Relaxed structures from a DFT study of one Ca atom on free-standing pristine monolayer 1T-PtSe2

They can include metastable forms and reference structures, such as a clean host or a free molecule. Learned potentials proposed many of the starting structures, and made any amorphous part.

A slab (CaPt16Se32), relaxed in r2SCAN+rVV10:
49
Lattice="14.737 0 0 -7.3685 12.7626 0 0 0 17" pbc="T T F"
Se 8.287 8.662 6.32
Se 6.455 5.812 6.499
Se 10.12 5.812 6.499
Se -2.771 9.041 6.548
Se 4.609 9.041 6.548
Se 4.56 2.598 6.604
Se 8.287 2.598 6.563
Se 12.015 2.598 6.604
Se -0.915 5.844 6.575
Se 2.753 5.844 6.575
Se 0.919 9.04 6.56
Se -0.953 12.211 6.591
Se 2.79 12.211 6.591
Se 0.919 2.674 6.699
Se -4.683 12.284 6.721
Se 6.521 12.284 6.721
Pt 8.287 4.739 7.84
Pt 6.447 7.894 7.832
Pt 10.128 7.894 7.832
Pt 6.441 1.571 7.911
Pt 10.134 1.571 7.911
Pt 0.919 4.821 7.947
Pt 4.606 4.771 7.868
Pt 11.969 4.771 7.868
Pt -0.928 7.981 7.886
Pt 2.766 7.981 7.886
Pt 8.287 11.064 7.881
Pt -2.773 11.169 7.92
Pt 0.919 11.159 7.893
Pt 4.611 11.169 7.92
Pt -0.924 1.659 8.051
Pt 2.762 1.659 8.051
Se 8.287 0.516 9.235
Se 6.447 3.715 9.198
Se 10.128 3.715 9.198
Se -2.762 6.892 9.206
Se 4.6 6.892 9.206
Se 8.287 6.855 9.153
Se 0.919 6.956 9.232
Se -4.589 9.996 9.18
Se 6.427 9.996 9.18
Se -0.918 10.096 9.22
Se 2.756 10.096 9.22
Se 4.617 0.516 9.289
Se 11.958 0.516 9.289
Se -0.949 3.829 9.306
Se 2.787 3.829 9.306
Se 0.919 1.233 9.718
Ca -6.45 11.447 10.68

A slab (CaPt16Se32), relaxed in r2SCAN+rVV10:
49
Lattice="14.737 0 0 -7.3685 12.7626 0 0 0 17" pbc="T T F"
Se 4.75 2.745 6.206
Se 8.216 2.744 6.206
Se 6.483 5.744 6.205
Se 0.907 2.658 6.346
Se 12.062 2.658 6.346
Se -0.885 5.876 6.313
Se 2.791 5.876 6.3
Se 10.173 5.876 6.301
Se -2.725 9.061 6.313
Se 0.953 9.061 6.312
Se 4.636 9.12 6.345
Se 8.331 9.121 6.347
Se -4.615 12.222 6.346
Se -0.886 12.245 6.3
Se 2.845 12.221 6.344
Se 6.484 12.254 6.429
Pt 2.838 1.641 7.569
Pt 6.483 1.626 7.6
Pt 10.128 1.641 7.567
Pt -2.729 4.81 7.638
Pt 0.958 4.81 7.638
Pt 4.648 4.804 7.6
Pt 8.317 4.804 7.601
Pt -4.57 7.998 7.638
Pt -0.885 7.999 7.642
Pt 2.798 7.998 7.636
Pt 6.483 7.954 7.565
Pt -2.726 11.19 7.638
Pt 0.955 11.19 7.636
Pt -0.885 1.622 7.745
Pt -6.409 11.189 7.745
Pt 4.638 11.189 7.743
Se 4.65 0.58 8.924
Se 8.317 0.581 8.922
Se 2.825 3.74 8.924
Se 6.483 3.745 8.931
Se 10.14 3.739 8.924
Se 4.659 6.916 8.921
Se 8.306 6.915 8.923
Se -0.885 3.78 9
Se -2.734 6.932 8.963
Se 0.963 6.933 8.963
Se -4.54 10.109 9
Se -0.885 10.134 8.963
Se 2.77 10.11 8.996
Se 0.988 0.573 9.11
Se 11.977 0.572 9.108
Se 6.482 10.091 9.108
Ca 6.482 12.254 10.795

A slab (CaPt16Se32), relaxed in r2SCAN+rVV10:
49
Lattice="14.737 0 0 -7.3685 12.7626 0 0 0 17" pbc="T T F"
Se 4.672 2.648 6.931
Se 6.491 5.798 6.931
Se 10.123 5.791 6.913
Se 8.066 8.742 6.917
Se -2.798 9.06 6.888
Se -0.875 12.268 6.912
Se -4.458 12.574 6.916
Se 8.388 2.603 6.976
Se 12.068 2.578 7.006
Se -0.922 5.853 6.952
Se 2.747 5.859 6.99
Se 0.918 9.04 6.952
Se 2.881 12.191 7.006
Se 6.449 12.23 6.98
Se 0.957 2.699 7.064
Se 4.589 8.99 7.064
Pt -6.202 11.026 7.418
Pt 10.069 7.919 8.202
Pt -2.744 11.251 8.201
Pt 6.512 1.597 8.28
Pt 10.204 1.554 8.331
Pt 8.321 4.73 8.28
Pt -2.753 4.773 8.266
Pt 0.907 4.835 8.344
Pt 4.611 4.783 8.272
Pt -0.961 8 8.252
Pt 2.714 7.965 8.344
Pt 0.937 11.165 8.265
Pt -0.834 1.621 8.43
Pt 2.863 1.77 8.403
Pt 6.346 7.804 8.404
Pt 4.627 11.079 8.43
Se -4.727 10.175 9.286
Se 8.331 0.51 9.621
Se 4.681 0.56 9.618
Se 6.459 3.716 9.611
Se 10.172 3.697 9.622
Se 8.303 6.834 9.619
Se -2.793 6.921 9.559
Se 0.846 6.957 9.639
Se -0.942 10.126 9.558
Se 12.048 0.489 9.742
Se -0.948 3.794 9.665
Se 2.804 3.876 9.697
Se 4.492 6.801 9.697
Se 2.687 10.092 9.664
Ca 7.465 11.643 9.896
Se 1.077 1.356 10.112
Se 5.811 9.557 10.112

A slab (CaPt16Se32), relaxed in r2SCAN+rVV10:
49
Lattice="14.737 0 0 -7.3685 12.7626 0 0 0 17" pbc="T T F"
Se 0.285 3.207 6.887
Se -4.45 11.408 6.886
Ca 1.944 1.124 7.1
Se 11.898 2.673 7.335
Se -1.034 5.964 7.304
Se -2.722 8.888 7.304
Se 8.262 8.97 7.335
Se 6.521 12.275 7.257
Se 8.268 2.639 7.443
Se 6.418 5.844 7.443
Se 10.056 5.808 7.362
Se 2.777 5.931 7.381
Se 0.932 9.049 7.389
Se 4.645 9.067 7.379
Se -0.845 12.205 7.381
Se 2.805 12.255 7.379
Se 4.486 2.592 7.712
Pt -0.9 1.685 8.569
Pt 0.82 4.96 8.596
Pt -2.664 10.996 8.596
Pt -6.361 11.144 8.569
Pt 10.148 1.6 8.735
Pt 8.25 4.765 8.749
Pt 11.925 4.8 8.657
Pt 10.118 7.93 8.657
Pt -0.915 7.982 8.729
Pt 2.794 8.035 8.72
Pt 6.457 7.992 8.735
Pt 0.985 11.168 8.72
Pt 4.678 11.211 8.669
Pt 6.466 1.514 8.799
Pt 4.543 4.846 8.799
Pt 3.008 1.739 9.578
Se -0.937 3.775 9.935
Se -4.57 10.067 9.935
Se 0.922 0.534 10.017
Se 12.092 0.574 9.993
Se 10.129 3.724 10.049
Se -2.779 6.906 10.01
Se 8.288 6.913 10.049
Se 2.862 10.163 10.024
Se 6.541 10.188 9.993
Se 4.751 0.191 10.084
Se 8.335 0.497 10.088
Se 6.412 3.704 10.114
Se 2.539 4.023 10.084
Se 0.965 6.966 10.069
Se 4.596 6.974 10.088
Se -0.855 10.118 10.069

A slab (CaPt16Se32), relaxed in r2SCAN+rVV10:
49
Lattice="14.737 0 0 -7.3685 12.7626 0 0 0 17" pbc="T T F"
Ca 2.515 1.739 6.321
Se 0.303 3.015 7.275
Se 11.867 2.691 7.69
Se -1.002 5.926 7.69
Se 2.782 5.854 7.706
Se 6.453 12.212 7.707
Se 4.708 2.621 7.816
Se 8.309 2.653 7.79
Se 6.456 5.85 7.775
Se 10.093 5.872 7.764
Se -2.748 9.026 7.79
Se 0.927 9.038 7.796
Se 4.618 9.033 7.758
Se 8.293 9.033 7.775
Se -4.521 12.161 7.817
Se -0.871 12.202 7.844
Se 2.768 12.227 7.796
Pt 13.758 1.628 8.945
Pt 0.864 4.819 8.945
Pt 11.942 4.805 9.049
Pt 2.853 1.543 9.116
Pt 10.141 1.586 9.128
Pt 4.599 4.779 9.075
Pt 8.282 4.785 9.11
Pt -4.608 7.984 9.11
Pt -0.908 7.973 9.127
Pt 2.781 7.962 9.083
Pt 6.453 7.973 9.102
Pt -6.445 11.176 9.076
Pt 4.627 11.159 9.083
Pt 6.519 1.554 9.164
Pt -2.691 11.126 9.164
Pt 0.963 11.143 9.155
Se 0.913 0.627 10.274
Se -0.936 3.731 10.297
Se 2.677 3.683 10.274
Se 12.047 0.539 10.391
Se 6.442 3.719 10.447
Se 10.14 3.727 10.421
Se 0.951 6.846 10.391
Se -2.763 6.904 10.421
Se 4.607 6.876 10.402
Se 8.288 6.914 10.435
Se -4.605 10.11 10.448
Se 2.815 10.073 10.432
Se 6.48 10.12 10.403
Se 8.317 0.504 10.497
Se -0.883 10.094 10.498
Se 4.937 0.34 10.679

A slab (CaPt16Se32), relaxed in r2SCAN+rVV10:
49
Lattice="14.737 0 0 -7.3685 12.7626 0 0 0 17" pbc="T T F"
Ca 0.501 0.651 6.415
Se 6.305 11.427 7.15
Se -4.572 12.241 7.509
Se 4.611 2.704 7.649
Se 4.529 8.907 7.645
Se 8.285 8.889 7.554
Se -0.914 12.245 7.648
Se 2.731 12.22 7.623
Se 8.285 2.669 7.653
Se 11.988 2.752 7.655
Se 0.916 2.924 7.722
Se 6.427 5.81 7.68
Se 10.136 5.855 7.683
Se -2.765 9.036 7.686
Se 0.919 9.043 7.744
Se -0.911 5.921 7.788
Se 2.752 5.906 7.758
Pt 8.259 11.081 8.765
Pt 2.736 1.626 8.91
Pt 10.152 1.601 8.938
Pt -0.913 1.706 8.899
Pt 4.567 11.09 8.882
Pt 6.444 1.613 8.976
Pt -2.763 4.833 9.05
Pt 4.594 4.788 9.035
Pt 8.295 4.776 8.999
Pt 6.432 7.933 8.967
Pt 10.12 7.984 9.004
Pt -2.768 11.188 8.959
Pt 0.911 11.2 9.008
Pt 0.915 4.915 9.146
Pt -0.943 8.03 9.083
Pt 2.736 8 9.114
Se 0.834 0.479 10.086
Se 12.077 0.511 10.11
Se 6.47 10.096 10.185
Se -4.676 10.174 10.244
Se 4.551 0.565 10.259
Se 8.304 0.572 10.298
Se 6.453 3.714 10.329
Se 10.143 3.702 10.309
Se 8.284 6.912 10.314
Se -0.975 10.189 10.335
Se 2.762 3.688 10.36
Se 4.614 6.915 10.375
Se -2.785 6.96 10.406
Se 2.774 10.19 10.356
Se 0.864 6.988 10.485
Se -0.944 4.057 10.585
